Relaxed structures: amorphous SiO2/HfO2 with an oxide layer of 75% Y and 25% Sn

Each slab has the added oxide between SiO2 below and HfO2 above. Learned potentials melted, quenched and relaxed it. DFT then relaxed only its middle, for up to 12 steps.

A slab (Hf24O109Si24Sn2Y6), relaxed in r2SCAN:
165
Lattice="10.5 0 0 0 10.5 0 0 0 29" pbc="T T F"
O 7.792 6.409 5.155
O 9.318 0.576 5.269
O 4.4 3.028 5.346
O 6.5 4.325 5.308
O 5.131 6.697 5.263
O 0.735 9.336 5.293
O 9.634 3.344 5.439
O 1.735 3.892 5.531
O 7.236 1.981 5.594
O 10.344 5.91 5.646
O 2.828 7.731 5.553
Si 6.416 5.857 5.73
Si 8.843 1.992 5.929
Si 5.953 2.95 5.91
O 9.013 8.357 5.909
Si 0.259 4.372 6.05
Si 9.833 9.723 6.005
Si 9.035 6.769 6.111
Si 2.049 9.017 6.15
Si 3.193 3.701 6.259
O 2.794 10.474 6.258
Si 3.943 6.858 6.366
O 3.531 5.275 6.74
O 3.059 2.506 7.381
O 6.294 5.914 7.359
O 9.304 1.963 7.498
O 5.747 2.725 7.499
Si 2.815 0.906 7.611
O 4.352 7.884 7.602
O 1.593 8.544 7.633
O 9.842 10.011 7.605
O 0.318 4.396 7.677
O 8.743 6.346 7.684
Si 10.226 0.905 8.332
O 1.346 0.961 8.301
O 3.918 0.04 8.496
Si 7.461 5.685 8.461
O 7.516 4.09 8.778
Si 4.227 8.963 8.902
Si 6.326 2.98 8.984
O 1.52 6.342 9.012
Si 0.604 5.019 9.127
Si 1.597 7.942 9.123
O 9.748 0.868 9.844
O 6.832 1.751 9.845
O 5.062 3.65 9.758
O 2.993 8.376 9.789
O 1.418 3.845 9.89
O 7.404 6.372 9.93
O 5.403 9.064 10.006
O 9.86 5.44 10.064
O 0.458 8.534 10.117
Si 8.639 6.064 10.958
Si 10.182 1.126 11.341
Si 4.716 3.828 11.318
Si 1.746 3.285 11.355
O 4.503 5.424 11.447
O 1.137 1.78 11.514
O 9.056 7.529 11.564
Si 10.32 8.514 11.594
Si 5.692 9.151 11.627
O 3.288 3.125 11.654
Y 6.98 1.552 11.923
O 7.048 9.923 11.899
O 9.11 2.166 11.956
O 8.337 4.988 12.111
O 10.129 10.128 12.077
O 5.614 7.641 12.195
O 5.74 3.223 12.373
O 1.043 4.327 12.44
O 4.576 9.97 12.583
Si 4.695 6.431 12.661
O 0.764 8.047 12.842
Sn 9.575 3.784 13.219
O 3.212 6.786 13.246
Sn 1.352 6.223 13.567
O 5.344 5.774 13.992
O 10.104 5.55 14.146
O 0.05 2.129 14.171
Si 4.204 9.943 14.181
Y 0.456 10.132 14.326
O 8.054 3.344 14.415
O 2.605 10.293 14.365
Hf 6.827 4.836 14.962
O 4.627 8.588 14.991
O 4.881 0.583 15.158
O 9.605 8.882 15.439
O 1.74 6.529 15.505
O 7.751 6.324 15.595
Y 3.946 6.649 15.738
Y 2.895 1.328 16.109
Hf 10.095 2.357 16.089
Y 9.792 6.658 16.113
O 1.774 3.231 16.287
O 0.686 0.55 16.379
O 5.46 4.691 16.423
O 8.616 1.061 16.482
O 9.497 4.295 16.561
Y 5.456 9.677 17.016
Hf 9.273 9.813 17.209
O 4.395 7.799 17.56
O 3.692 0.171 17.697
O 0.031 8.208 17.78
O 7.533 8.806 17.763
O 3.832 2.753 17.972
O 0.196 2.704 18.152
O 7.333 3.325 18.226
Hf 2.021 3.92 18.152
Hf 5.391 4.204 18.366
O 3.499 5.334 18.429
Hf 9.197 4.262 18.488
O 8.707 6.167 18.634
O 0.617 5.339 18.714
O 5.893 0.547 18.963
O 9.147 0.487 19.115
O 5.908 5.921 19.245
Hf 3.903 1.277 19.393
Hf 4.038 7.107 19.377
Hf 0.281 7.211 19.431
Hf 7.348 7.511 19.368
Hf 7.397 1.699 19.509
O 2.062 0.394 19.671
Hf 0.423 1.396 19.673
O 2.157 7.819 19.881
O 5.542 2.884 20.011
O 2.054 2.956 19.956
O 5.566 8.35 20.001
O 9.113 2.962 20.091
O 9.108 8.245 20.084
O 0.354 1.754 21.646
O 3.852 1.755 21.646
O 7.353 1.756 21.648
O 0.354 7.005 21.638
O 3.855 7.006 21.638
O 7.356 7.006 21.64
O 0.354 4.281 21.836
O 3.851 4.281 21.834
O 7.353 4.282 21.836
O 0.354 9.533 21.836
O 3.859 9.534 21.835
O 7.357 9.535 21.832
Hf 2.102 3.163 22.128
Hf 5.602 3.166 22.126
Hf 9.102 3.166 22.127
Hf 2.106 8.418 22.119
Hf 5.607 8.418 22.119
Hf 9.104 8.417 22.122
Hf 0.355 0.501 23.23
Hf 3.857 0.501 23.229
Hf 7.356 0.502 23.23
Hf 0.355 5.753 23.224
Hf 3.853 5.754 23.222
Hf 7.354 5.754 23.224
O 2.102 1.794 23.604
O 5.599 1.798 23.602
O 9.106 1.796 23.602
O 5.602 4.608 23.648
O 2.103 7.046 23.591
O 5.604 7.049 23.593
O 9.107 7.047 23.596
O 2.107 9.852 23.649
O 2.105 4.604 23.653
O 9.103 4.606 23.651
O 5.609 9.854 23.651
O 9.102 9.853 23.654

A slab (Hf24O109Si24Sn2Y6), relaxed in r2SCAN:
165
Lattice="10.5 0 0 0 10.5 0 0 0 29" pbc="T T F"
O 3.676 7.601 5.105
O 3.082 10.198 5.239
O 5.307 5.463 5.32
O 2.122 2.226 5.402
O 2.661 4.949 5.395
O 0.123 4.007 5.597
O 5.762 9.239 5.612
Si 3.829 6.07 5.702
O 0.396 0.261 5.83
O 7.292 7.121 5.845
Si 4.127 9.036 5.784
O 7.866 4.524 5.854
O 8.358 9.813 5.909
Si 1.979 0.696 5.977
O 8.884 2.026 5.955
Si 1.704 3.715 5.958
Si 6.698 5.622 6.201
Si 9.169 3.607 6.279
Si 7.172 8.71 6.278
Si 9.377 0.523 6.407
O 3.804 6.419 7.285
O 4.008 9.13 7.401
O 2.336 0.606 7.572
O 1.901 3.538 7.561
O 6.119 5.39 7.753
O 9.402 3.874 7.864
O 7.287 8.563 7.912
O 9.405 0.626 8.034
O 8.967 6.445 8.148
Si 3.455 10.267 8.396
Si 4.685 5.792 8.476
Si 9.754 5.168 8.769
O 0.86 5.498 8.821
Si 8.414 7.812 8.822
O 4.608 0.813 8.919
Si 2.02 4.274 8.978
O 3.573 4.749 9.132
O 9.692 8.827 9.116
Si 9.799 10.437 9.44
O 2.958 9.336 9.633
O 5.139 6.645 9.759
O 0.631 0.786 9.872
O 7.481 7.668 10.102
O 1.713 3.184 10.172
O 9.18 4.919 10.265
O 6.543 0.603 10.517
Si 5.029 1.119 10.484
O 8.952 0.165 10.8
Si 0.837 2.004 10.944
O 4.943 2.64 11.048
Si 3.38 9.247 11.191
Si 5.11 6.638 11.374
O 4.184 0.129 11.474
O 10.052 2.823 11.513
Si 7.612 0.292 11.673
O 9.316 7.441 11.684
Si 7.764 7.797 11.655
O 4.202 7.94 11.709
Si 9.514 4.346 11.751
O 4.604 5.206 11.889
O 2.021 9.191 12.033
O 6.505 6.912 12.249
O 1.392 1.255 12.282
Si 4.615 3.623 12.334
O 7.375 9.26 12.316
O 0.123 5.235 12.542
O 8.181 4.301 12.668
O 7.507 1.318 12.872
O 3.226 3.269 12.985
Si 1.476 10.33 13.087
Sn 10.494 7.451 13.218
O 0.064 9.554 13.425
O 5.841 3.493 13.468
Si 7.261 4.214 14.003
Y 1.72 4.439 13.953
O 1.584 6.753 14.087
O 8.901 7.744 14.37
O 2.337 10.382 14.411
Y 6.528 8.633 14.547
O 5.229 10.453 14.52
Sn 6.586 1.407 14.668
O 7.191 5.555 14.848
O 7.727 3.066 15.135
O 3.441 4.955 15.343
O 7.705 10.386 15.296
O 0.157 1.232 15.544
Y 9.739 9.824 15.521
O 0.407 4.298 15.718
Y 3.601 0.24 16.025
Y 8.793 6.417 16.164
Y 2.347 6.814 16.158
O 5.548 2.261 16.314
O 7.293 7.992 16.394
O 3.945 8.305 16.409
O 0.159 7.885 16.513
O 2.556 2.299 16.576
Hf 0.453 2.607 16.779
Hf 3.869 3.787 16.841
Hf 7.281 3.236 17.387
O 9.018 2.143 17.56
O 8.58 4.785 17.693
O 5.608 4.46 17.844
O 2.549 5.001 17.762
O 9.199 9.912 17.876
O 2.428 10.08 17.916
O 5.538 10.025 17.956
Hf 7.284 8.789 18.193
O 2.094 7.56 18.256
O 8.805 7.38 18.522
Hf 0.229 8.422 18.518
Hf 3.977 8.517 18.46
O 5.934 7.465 18.739
O 0.603 1.783 18.836
O 3.914 1.84 19.105
O 7.102 2.017 19.055
Hf 9.182 0.91 19.216
Hf 2.235 0.793 19.469
Hf 5.556 0.813 19.537
Hf 9.21 5.6 19.537
Hf 2.136 5.849 19.549
Hf 5.45 5.643 19.558
O 0.327 6.955 19.829
O 3.842 6.991 19.796
O 0.355 4.508 19.947
O 0.361 9.951 19.93
O 7.431 10.019 19.913
O 7.34 4.882 20.048
O 3.902 9.883 20.041
O 3.826 4.548 20.068
O 2.116 0.58 21.64
O 5.616 0.583 21.634
O 9.107 0.582 21.637
O 2.118 5.832 21.644
O 5.62 5.834 21.646
O 9.109 5.833 21.648
O 2.12 3.303 21.833
O 5.617 3.306 21.838
O 9.115 3.306 21.836
O 2.119 8.553 21.836
O 5.622 8.552 21.839
O 9.118 8.552 21.836
Hf 0.368 4.419 22.125
Hf 3.869 4.419 22.127
Hf 7.366 4.422 22.13
Hf 0.367 9.667 22.121
Hf 3.871 9.666 22.12
Hf 7.368 9.668 22.12
Hf 2.118 1.83 23.223
Hf 5.616 1.828 23.223
Hf 9.114 1.832 23.222
Hf 2.119 7.082 23.228
Hf 5.62 7.081 23.233
Hf 9.117 7.083 23.232
O 0.36 0.535 23.593
O 3.87 0.532 23.593
O 7.363 0.535 23.594
O 0.369 2.976 23.645
O 0.369 5.785 23.6
O 3.868 5.785 23.602
O 7.365 5.786 23.61
O 3.865 2.975 23.652
O 7.366 2.977 23.652
O 0.369 8.228 23.65
O 3.869 8.227 23.65
O 7.371 8.23 23.654

A slab (Hf24O109Si24Sn2Y6), relaxed in r2SCAN:
165
Lattice="10.5 0 0 0 10.5 0 0 0 29" pbc="T T F"
O 2.317 4.683 5.17
O 10.159 4.002 5.333
O 4.77 3.497 5.364
O 4.715 6.122 5.441
O 7.372 3.883 5.723
Si 3.841 4.795 5.763
O 1.594 2.268 5.944
Si 1.159 3.825 5.959
O 6.919 7.622 5.975
O 6.469 1.469 6.196
Si 6.066 3.047 6.247
O 2.811 0.039 6.317
Si 8.874 3.632 6.285
O 8.157 9.908 6.317
Si 5.41 7.195 6.451
O 4.389 8.449 6.519
O 8.982 2.022 6.578
O 9.612 7.793 6.731
Si 7.846 0.887 6.874
Si 8.081 8.376 6.859
Si 2.26 1.358 7.093
Si 3.17 9.232 7.21
O 3.602 4.779 7.362
O 1.856 8.238 7.377
O 1.033 4.197 7.546
O 8.996 4.578 7.607
O 5.712 3.369 7.819
O 3.384 2.216 7.905
Si 0.318 7.854 7.852
O 5.585 6.609 7.966
O 1.217 0.791 8.196
Si 4.162 3.597 8.304
O 7.567 8.204 8.418
O 7.768 0.681 8.459
Si 10.361 4.846 8.46
O 0.245 6.421 8.626
O 3.718 9.927 8.586
O 10.392 9.069 8.828
Si 6.565 7.182 9.113
Si 0.487 10.485 9.366
O 4.177 3.982 9.833
O 10.36 4.147 9.904
O 7.432 6.038 9.893
Si 8.189 0.673 10.047
O 9.798 0.841 10.011
O 5.727 7.981 10.211
Si 3.173 9.745 10.154
O 1.657 10.253 10.43
O 3.078 8.189 10.606
O 7.586 1.916 10.914
O 7.793 9.889 10.971
O 4.06 0.227 11.086
Si 4.495 3.907 11.389
Si 7.883 6.298 11.429
Si 10.309 4.254 11.508
Sn 4.504 7.242 11.522
O 8.722 7.652 11.689
O 6.023 3.678 11.837
O 8.829 5.044 11.888
O 3.962 5.347 11.949
O 3.572 2.744 12.066
Si 6.798 2.299 12.277
O 10.232 2.898 12.342
O 0.892 5.151 12.278
O 6.508 6.421 12.321
Si 8.515 9.168 12.272
Si 4.045 1.148 12.427
O 5.644 1.265 12.741
O 9.702 10.093 12.779
O 4.514 7.971 13.318
O 7.715 2.429 13.626
O 3.183 0.656 13.652
Y 2.607 4.678 13.729
O 7.564 9.011 13.67
Y 9.939 1.402 13.8
O 10.161 7.394 14.015
Y 9.699 5.323 14.066
Sn 6.238 7.474 14.084
O 7.655 6.353 14.872
O 3.642 3.28 14.964
O 0.987 4.551 15.008
O 3.761 6.029 15.336
O 0.819 1.466 15.537
Si 0.097 7.675 15.506
O 1.701 7.775 15.587
Y 3.067 1.337 15.672
Hf 7.338 2.623 15.724
O 6.013 8.619 15.736
O 8.598 0.8 15.807
O 8.951 3.894 15.754
Hf 7.982 9.345 15.882
O 10.026 9.131 16.029
O 6.445 4.313 16.151
Si 2.901 7.015 16.298
O 5.476 1.653 16.36
O 10.01 6.373 16.359
Y 4.347 4.305 16.712
Hf 7.972 5.763 16.796
Y 0.461 4.163 17.022
O 3.741 8.125 17.092
Hf 0.1 0.532 17.189
O 7.941 7.817 17.29
O 2.293 5.944 17.436
O 2.509 3.006 17.458
O 1.996 10.43 17.503
O 6.062 6.228 17.669
O 7.061 9.983 17.693
O 7.499 2.426 17.818
Hf 5.67 8.308 17.76
Hf 5.919 1.167 18.269
O 10.22 2.246 18.277
O 9.059 4.731 18.316
O 9.85 9.905 18.711
O 4.716 9.992 18.667
O 4.649 2.269 19.158
O 4.187 4.788 19.159
Hf 2.81 9.663 19.191
Hf 8.589 3.083 19.283
Hf 2.812 2.769 19.409
Hf 2.683 6.219 19.418
O 4.378 7.401 19.435
Hf 8.15 9.53 19.438
Hf 5.792 5.914 19.594
O 6.918 7.893 19.819
O 1.794 8.001 19.838
O 2.085 0.919 19.922
O 7.306 0.852 19.901
O 1.69 4.461 19.906
O 6.992 4.343 19.968
O 3.108 2.663 21.57
O 8.358 2.66 21.574
O 3.103 6.17 21.568
O 8.355 6.159 21.573
O 3.11 9.661 21.566
O 8.361 9.654 21.574
O 0.582 2.663 21.762
O 5.835 2.661 21.768
O 0.579 6.163 21.762
O 5.83 6.161 21.765
O 0.584 9.662 21.761
O 5.835 9.661 21.767
Hf 1.7 0.912 22.051
Hf 6.95 0.91 22.06
Hf 1.696 4.415 22.053
Hf 6.947 4.413 22.058
Hf 1.699 7.913 22.05
Hf 6.948 7.911 22.058
Hf 4.363 2.66 23.155
Hf 9.615 2.66 23.155
Hf 4.36 6.162 23.153
Hf 9.613 6.161 23.154
Hf 4.363 9.66 23.152
Hf 9.618 9.658 23.154
O 3.071 0.913 23.523
O 8.324 0.913 23.529
O 3.068 4.417 23.524
O 8.321 4.413 23.528
O 3.07 7.917 23.524
O 8.321 7.91 23.531
O 0.264 0.91 23.575
O 5.511 0.91 23.58
O 0.262 4.412 23.577
O 5.508 4.412 23.581
O 0.263 7.911 23.577
O 5.511 7.909 23.58

A slab (Hf24O109Si24Sn2Y6), relaxed in r2SCAN:
165
Lattice="10.5 0 0 0 10.5 0 0 0 29" pbc="T T F"
O 1.498 8.148 5.089
O 4.139 8.991 5.219
O 9.318 9.075 5.191
O 3.448 6.298 5.509
O 6.758 9.815 5.458
Si 2.994 7.885 5.692
Si 0.307 8.926 5.88
O 0.81 10.486 5.983
Si 5.265 9.789 6.145
Si 8.231 9.89 6.117
O 5.073 0.924 6.319
O 8.931 0.849 6.508
O 4.364 3.748 6.55
O 0.397 2.699 6.761
Si 3.603 5.219 6.77
Si 0.012 1.104 6.872
Si 4.455 2.186 7.156
O 2.082 4.79 7.2
O 2.825 8.132 7.3
O 10.45 8.149 7.298
O 2.952 1.601 7.355
O 5.263 8.869 7.522
O 8.076 9.159 7.55
Si 1.056 3.74 7.87
O 4.382 6.175 7.877
O 8.307 6.559 7.969
Si 9.045 8.014 8.128
Si 4.171 7.804 8.158
O 0.596 0.721 8.37
O 5.297 2.321 8.555
Si 2.056 1.378 8.688
O 6.665 4.502 8.67
O 10.365 4.466 8.676
O 1.798 2.918 9.094
Si 7.405 5.896 9.154
O 3.02 0.411 9.605
Si 6.029 3.314 9.613
O 6.482 7.172 9.719
O 3.95 7.876 9.731
O 9.365 8.289 9.683
Si 10.021 4.975 10.181
O 8.445 5.375 10.286
O 7.06 2.496 10.558
Si 5.336 7.985 10.567
O 4.952 3.939 10.675
O 0.316 6.322 10.66
O 5.256 9.627 10.838
Si 3.924 0.115 10.932
Si 10.07 7.757 11.044
O 10.306 3.701 11.131
O 0.939 1.121 11.325
O 4.249 1.566 11.573
O 0.621 8.916 11.554
Si 10.405 2.284 11.842
Si 4.034 3.19 11.786
O 2.541 3.745 11.788
O 9.002 1.508 11.929
O 5.19 7.082 11.896
O 2.904 9.901 12.004
Si 7.521 2.191 12.116
Si 1.309 10.243 12.116
O 9.06 7.563 12.244
O 7.797 3.602 12.887
O 6.566 1.292 13.019
O 0.453 2.635 13.367
O 4.395 3.406 13.4
Si 5.775 6.896 13.363
O 1.064 0.069 13.734
O 6.379 8.409 13.704
Y 2.243 4.143 13.83
O 7.047 6.023 13.764
O 4.392 6.534 14.219
O 1.34 6.711 14.225
Y 8.728 7.664 14.277
Sn 2.839 7.927 14.449
Si 0.751 1.492 14.55
Y 5.06 1.611 14.531
O 4.123 9.477 14.524
Sn 7.685 4.293 14.7
O 8.754 9.603 14.947
Si 5.652 9.046 15.023
O 9.56 4.992 15.101
O 2.091 2.179 15.178
O 9.969 1.477 15.486
O 7.135 2.482 15.558
O 6.214 10.406 15.638
Hf 8.213 0.592 15.998
O 6.163 4.817 15.998
O 2.742 4.949 15.95
O 5.758 7.811 16.062
Hf 0.579 5.944 16.215
O 9.731 7.337 16.264
Hf 4.52 5.949 16.44
O 3.028 7.638 16.388
O 4.672 2.209 16.615
Y 2.668 2.948 17.387
Hf 6.257 3.097 17.512
O 0.621 4.503 17.741
O 8.151 1.826 17.81
O 8.095 9.875 17.772
O 0.774 1.864 17.943
O 4.53 4.402 17.95
O 1.151 6.95 17.959
O 8.023 4.315 18.053
Y 6.213 8.628 18.072
O 1.113 9.585 18.145
O 4.28 9.714 18.11
O 4.648 6.953 18.271
Y 9.715 8.279 18.319
Hf 9.712 3.05 18.399
Hf 2.724 8.359 18.432
O 7.626 7.189 18.63
O 6.022 1.77 19.147
O 2.889 1.646 19.258
Hf 8.012 0.545 19.549
Hf 1.04 0.566 19.51
Hf 4.462 0.524 19.619
Hf 8.066 5.598 19.616
Hf 1.009 5.698 19.596
Hf 4.296 5.511 19.67
O 9.681 1.709 19.906
O 9.826 6.766 19.858
O 2.709 6.926 19.892
O 2.652 4.372 20.007
O 9.638 9.746 20.04
O 6.307 9.776 20.045
O 9.797 4.308 20.054
O 6.195 4.777 20.084
O 2.712 9.697 20.124
O 0.975 0.377 21.733
O 4.46 0.37 21.728
O 7.98 0.372 21.733
O 0.977 5.626 21.728
O 4.476 5.622 21.731
O 7.958 5.625 21.733
O 0.97 3.103 21.931
O 4.469 3.093 21.914
O 7.965 3.099 21.921
O 0.975 8.349 21.92
O 4.473 8.345 21.922
O 7.977 8.349 21.93
Hf 2.723 4.216 22.212
Hf 6.215 4.219 22.216
Hf 9.717 4.214 22.213
Hf 2.724 9.467 22.214
Hf 6.223 9.46 22.212
Hf 9.727 9.468 22.219
Hf 0.971 1.631 23.317
Hf 4.467 1.63 23.309
Hf 7.968 1.633 23.311
Hf 0.975 6.883 23.311
Hf 4.472 6.879 23.315
Hf 7.971 6.878 23.317
O 2.719 0.339 23.689
O 6.218 0.339 23.675
O 9.725 0.34 23.691
O 2.724 2.781 23.74
O 6.215 2.779 23.74
O 9.713 2.78 23.739
O 2.724 5.589 23.683
O 6.217 5.587 23.694
O 9.72 5.589 23.679
O 2.722 8.031 23.741
O 6.222 8.029 23.742
O 9.727 8.029 23.743

A slab (Hf24O109Si24Sn2Y6), relaxed in r2SCAN:
165
Lattice="10.5 0 0 0 10.5 0 0 0 29" pbc="T T F"
O 9.98 6.447 5.006
O 8.835 9.25 5.027
O 8.344 1.584 5.433
O 1.002 4.284 5.352
Si 9.176 7.733 5.644
O 8.813 4.104 5.747
O 4.013 0.08 5.808
O 3.7 4.014 5.769
Si 10.143 5.045 5.846
O 7.734 7.048 5.837
O 5.351 8.254 5.8
O 2.123 1.965 5.873
Si 8.335 0.041 5.956
O 6.27 3.27 6.018
Si 2.203 3.553 6.178
O 1.362 9.98 6.231
Si 7.845 2.907 6.269
O 6.756 10.362 6.295
O 5.545 5.747 6.388
Si 5.262 9.753 6.424
Si 2.582 0.539 6.46
Si 6.294 7.138 6.517
Si 5.084 4.227 6.586
O 10.095 8.07 6.941
O 9.394 0.018 7.211
Si 0.196 9.522 7.297
O 10.331 5.324 7.449
O 1.98 3.914 7.766
O 7.871 2.614 7.884
O 4.989 9.603 8.011
O 2.798 0.661 8.059
O 6.611 7.559 8.065
O 4.756 4.007 8.155
Si 0.583 4.335 8.495
O 10.26 2.956 8.668
O 0.914 9.46 8.745
Si 5.958 8.705 9.044
O 3.75 6.113 9.108
Si 8.784 2.616 9.188
O 3.002 8.625 9.218
Si 2.344 10.091 9.192
Si 4.507 4.746 9.535
O 0.864 5.207 9.833
O 7.065 9.439 9.904
Si 3.587 7.415 10.026
O 8.793 1.266 10.053
O 8.319 3.879 10.076
O 5.935 5.119 10.182
O 5.095 7.982 10.327
O 2.577 0.32 10.594
O 3.627 3.965 10.64
Si 7.175 4.52 10.994
Si 1.276 5.839 11.248
O 2.546 6.919 11.225
Si 9.495 0.97 11.504
O 0.496 1.553 11.451
O 7.889 5.816 11.662
Si 1.945 0.998 11.947
O 0.02 6.697 11.88
O 6.585 3.348 11.958
Y 7.177 9.047 11.97
O 9.326 9.927 11.955
Si 3.129 3.845 12.197
O 1.644 4.632 12.269
O 2.861 2.262 12.446
O 8.692 1.916 12.559
O 6.356 0.61 12.681
Si 9.104 6.195 12.664
Si 7.124 2.091 12.826
O 1.774 10.351 13.029
O 3.988 4.663 13.261
O 5.893 7.606 13.302
O 8.642 7.617 13.336
Y 0.454 8.748 13.364
O 9.458 5.047 13.659
Y 4.017 6.617 14.205
O 6.82 2.341 14.389
O 2.197 7.798 14.427
O 0.441 2.149 14.684
Sn 5.81 0.447 14.754
O 4.362 9.691 14.775
Sn 7.053 7.568 14.915
Y 0.444 4.258 15
O 7.286 9.59 15.017
O 10.306 9.849 15.109
Si 0.158 0.902 15.614
O 5.554 6.657 15.941
Y 2.779 9.26 16.054
O 1.795 5.438 16.158
O 8.621 7.55 16.158
O 9.166 1.124 16.345
Y 7.674 2.88 16.403
O 9.293 4.503 16.393
O 1.518 0.544 16.486
O 5.78 1.351 16.461
Hf 8.696 9.646 16.741
O 6.997 4.708 17.648
Hf 8.845 5.965 17.672
O 3.291 7.708 17.744
O 3.732 10.257 17.932
O 0.527 2.413 18.037
O 3.838 5.014 18.017
Hf 2.07 6.058 17.974
O 10.061 9.467 18.082
O 7.191 9.907 18.059
O 3.731 2.26 18.246
Hf 5.54 6.047 18.174
O 0.138 6.817 18.223
O 7.169 2.158 18.334
O 7.262 7.166 18.305
Hf 2.035 1.135 18.42
Hf 5.467 0.97 18.47
O 9.047 4.747 19.317
O 1.796 4.679 19.46
Hf 3.586 8.861 19.53
Hf 3.728 3.697 19.647
Hf 0.252 8.429 19.612
Hf 6.993 8.647 19.646
O 1.777 9.943 19.563
Hf 0.128 3.418 19.662
Hf 7.282 3.575 19.676
O 5.562 4.782 19.805
O 5.263 7.454 19.857
O 5.364 9.971 19.875
O 5.409 2.269 20.144
O 2.028 7.442 20.074
O 1.957 2.236 20.18
O 8.947 2.35 20.225
O 8.882 7.884 20.183
O 0.167 3.453 21.773
O 3.665 3.451 21.777
O 7.17 3.456 21.779
O 0.171 8.702 21.786
O 3.68 8.705 21.784
O 7.176 8.707 21.789
O 0.172 0.928 21.968
O 3.671 0.929 21.974
O 7.172 0.932 21.98
O 0.172 6.181 21.972
O 3.671 6.182 21.972
O 7.171 6.182 21.979
Hf 1.92 2.046 22.258
Hf 5.42 2.047 22.265
Hf 8.923 2.047 22.262
Hf 1.922 7.297 22.267
Hf 5.423 7.298 22.271
Hf 8.923 7.301 22.272
Hf 0.169 4.711 23.356
Hf 3.668 4.711 23.358
Hf 7.17 4.712 23.363
Hf 0.173 9.965 23.364
Hf 3.673 9.963 23.366
Hf 7.173 9.964 23.37
O 1.918 3.422 23.727
O 5.419 3.421 23.732
O 8.92 3.423 23.73
O 1.925 8.673 23.735
O 5.423 8.675 23.74
O 8.923 8.674 23.744
O 1.92 0.615 23.789
O 5.42 0.614 23.794
O 8.926 0.616 23.791
O 1.92 5.861 23.787
O 5.417 5.861 23.794
O 8.922 5.862 23.792

A slab (Hf24O109Si24Sn2Y6), relaxed in r2SCAN:
165
Lattice="10.5 0 0 0 10.5 0 0 0 29" pbc="T T F"
O 6.786 10.088 5.125
O 9.535 0.22 5.33
O 4.285 0.281 5.318
O 1.712 0.873 5.253
O 4.627 8.132 5.384
O 4.343 5.45 5.632
O 7.779 2.079 5.684
O 3.583 2.873 5.677
O 2.183 6.984 5.7
Si 5.308 9.598 5.736
Si 8.001 0.454 5.863
Si 3.167 1.306 5.886
O 9.868 6.897 6.009
Si 0.483 0.132 6.065
Si 3.774 6.914 6.096
O 8.024 4.979 6.276
O 0.832 9.074 6.338
Si 4.42 4.039 6.46
Si 0.841 7.464 6.488
Si 7.532 3.424 6.608
O 5.934 3.531 6.667
Si 8.569 6.41 6.899
O 7.524 7.674 7.141
O 5.565 9.463 7.333
O 7.997 10.326 7.392
O 0.487 0.898 7.512
O 3.092 1.121 7.491
O 3.866 6.94 7.74
Si 7.041 9.083 7.894
O 8.294 2.97 7.96
O 3.903 4.361 7.974
O 1.005 6.893 8.012
O 9.058 6.115 8.409
Si 1.804 0.98 8.457
Si 3.947 5.738 8.847
Si 10.413 6.465 9.186
O 1.562 2.276 9.423
O 5.53 5.731 9.368
Si 7.827 2.771 9.487
O 6.903 9.035 9.505
O 2.129 10.262 9.506
O 6.368 2.266 9.873
O 7.904 4.32 10.009
O 0.594 5.22 9.97
O 3.06 6.029 10.121
O 8.944 1.872 10.261
O 4.679 10.323 10.331
Si 6.671 5.248 10.405
O 9.893 7.453 10.388
Si 5.961 9.426 10.791
Si 3.129 10.384 10.79
Si 1.765 2.454 11.023
Si 1.853 5.368 10.974
O 7.386 6.58 11.018
O 2.951 1.399 11.43
O 2.363 3.901 11.401
Si 8.836 7.11 11.601
O 6.831 -0.001 11.745
O 5.888 4.563 11.68
O 5.474 8.239 11.713
Si 9.336 1.877 11.831
O 0.396 2.32 11.87
O 2.812 9.334 11.949
Y 5.916 2.299 11.977
O 1.574 6.343 12.195
O 8.452 8.471 12.387
O 9.289 0.42 12.542
O 8.229 2.792 12.641
O 9.291 5.993 12.647
Y 5.447 6.416 12.791
Si 8.008 9.957 12.815
Si 2.79 9.447 13.59
O 3.657 5.927 13.719
Si 2.168 6.516 13.706
O 1.641 0.048 13.927
O 4.97 2.55 13.924
Y 8.599 4.585 13.984
O 2.149 8.066 14.137
O 4.22 9.732 14.262
O 7.402 10.082 14.277
O 6.677 5.586 14.483
O 0.519 2.841 14.691
O 1.137 5.793 14.7
Hf 0.943 1.063 15.384
Y 5.879 9.565 15.646
Hf 4.339 2.608 15.69
Hf 0.9 4.303 15.905
O 9.378 4.723 16.055
O 4.494 7.47 16.202
O 7.17 7.755 16.164
O 2.675 1.273 16.298
O 2.876 3.99 16.269
Hf 6.029 6.131 16.274
O 9.903 0.466 16.471
O 5.171 1.017 16.678
O 5.291 4.159 16.721
O 0.576 3.193 17.677
Y 8.525 7.751 17.846
O 2.26 9.464 17.795
O 2.223 6.061 17.933
Sn 3.397 7.761 17.855
O 7.281 5.8 17.96
O 7.418 9.802 17.951
Hf 3.706 0.605 18.057
Hf 3.711 4.482 18.121
Hf 9.013 0.602 18.188
O 7.923 2.38 18.152
Y 9.11 4.313 18.211
O 3.2 2.54 18.487
O 4.73 9.206 18.474
O 10.035 6.347 18.559
O 4.722 6.357 18.59
O 9.894 9.197 18.783
O 0.121 1.035 19.39
O 5.309 0.993 19.419
O 5.325 4.032 19.426
Hf 1.359 2.655 19.464
Sn 1.138 9.668 19.56
Hf 6.337 9.705 19.63
Hf 6.614 2.502 19.657
Hf 6.314 5.821 19.726
Hf 1.072 5.941 19.696
O 7.191 7.774 19.915
O 2.534 0.614 19.97
O 0.128 4.184 19.955
O 2.602 4.467 19.984
O 2.097 7.854 19.987
O 7.766 0.705 20.099
O 7.734 4.317 20.093
O 4.268 2.543 21.66
O 9.519 2.539 21.656
O 4.269 6.042 21.658
O 9.518 6.038 21.656
O 4.268 9.54 21.659
O 9.517 9.538 21.657
O 1.74 2.539 21.855
O 6.991 2.539 21.853
O 1.74 6.041 21.853
O 6.989 6.039 21.852
O 1.74 9.541 21.854
O 6.989 9.539 21.852
Hf 2.852 0.79 22.142
Hf 8.102 0.789 22.138
Hf 2.853 4.292 22.142
Hf 8.104 4.289 22.139
Hf 2.854 7.791 22.141
Hf 8.102 7.79 22.139
Hf 0.265 2.539 23.242
Hf 5.517 2.539 23.244
Hf 0.265 6.038 23.242
Hf 5.516 6.038 23.242
Hf 0.267 9.538 23.243
Hf 5.517 9.538 23.243
O 4.219 0.792 23.617
O 9.468 0.792 23.614
O 4.219 4.296 23.618
O 9.469 4.291 23.615
O 4.22 7.792 23.617
O 9.469 7.79 23.614
O 1.411 0.788 23.666
O 6.661 0.789 23.665
O 1.41 4.289 23.664
O 6.661 4.288 23.664
O 1.411 7.79 23.666
O 6.662 7.788 23.662
